Relaxed point defects in Hf5O2N5 (C2/m)

Each is one defect in a periodic cell, named by the atoms that it adds and removes. Nearby atoms may have rearranged, and its site needn't be the most stable one. Unless it was free, the lattice is the bulk crystal's, which may come from another functional.

One interstitial H atom (HHf30N30O12), relaxed in r2SCAN with the lattice free:
73
Lattice="0 -9.1978 0 -2.7733 4.5989 -8.7456 10.3941 0 0.0027" pbc="T T T"
Hf 2.447 -3.06 -8.733
Hf -2.765 -1.528 -8.744
Hf 2.429 0.002 -8.741
Hf -2.765 1.532 -8.744
Hf 2.447 3.064 -8.733
N 3.926 -4.597 -8.278
N -1.283 -3.071 -8.312
N 3.912 -1.52 -8.262
N -1.269 0.002 -8.28
N 3.912 1.524 -8.262
N -1.283 3.075 -8.312
Hf -0.164 -4.597 -7.121
Hf 5.074 -3.059 -7.064
Hf -0.142 -1.527 -7.072
Hf 5.042 0.002 -7.064
Hf -0.142 1.531 -7.072
Hf 5.074 3.064 -7.064
O 6.658 -4.597 -6.931
O 1.434 -3.068 -6.883
O 6.632 -1.514 -6.883
O 1.439 0.002 -6.873
O 6.632 1.518 -6.883
O 1.434 3.072 -6.883
N -1.156 -6.124 -5.685
N 4.012 -4.597 -5.664
N -1.156 -3.069 -5.685
N 4.015 -1.526 -5.654
N 4.015 1.53 -5.654
N -1.148 0.002 -5.649
Hf 7.759 -4.597 -5.088
Hf 7.785 -1.527 -5.055
Hf 7.785 1.531 -5.055
Hf 2.564 -6.131 -5.045
Hf 2.564 -3.062 -5.045
Hf 2.553 0.002 -5.019
N 6.378 -6.121 -4.453
N 6.378 -3.073 -4.453
N 1.218 -4.597 -4.359
N 1.191 -1.527 -4.359
N 6.405 0.002 -4.396
N 1.191 1.532 -4.359
Hf -0.156 -6.121 -3.705
Hf 5.055 -4.597 -3.72
Hf -0.156 -3.072 -3.705
Hf 5.067 -1.532 -3.721
Hf 5.067 1.536 -3.721
Hf -0.175 0.002 -3.596
N 3.601 -6.128 -3.087
N 8.77 -4.597 -3.098
N 3.601 -3.065 -3.087
N 8.732 -1.606 -3.127
N 3.634 0.002 -3.096
N 8.732 1.611 -3.127
O 6.19 -7.648 -1.865
O 1.001 -6.132 -1.867
O 6.189 -4.597 -1.87
O 1.001 -3.061 -1.867
O 6.19 -1.545 -1.865
O 1.19 0.002 -1.884
H 9.571 0.002 -1.83
Hf 2.625 -7.653 -1.665
Hf 2.577 -4.597 -1.67
Hf 2.625 -1.54 -1.665
Hf 7.78 -6.122 -1.649
Hf 7.78 -3.072 -1.649
Hf 7.771 0.002 -1.643
N 3.714 -6.125 -0.452
N 8.905 -4.597 -0.464
N 3.714 -3.069 -0.452
N 3.736 0.002 -0.46
N 8.857 -7.612 -0.405
N 8.857 -1.582 -0.405
Hf -0.017 0.002 -0.121
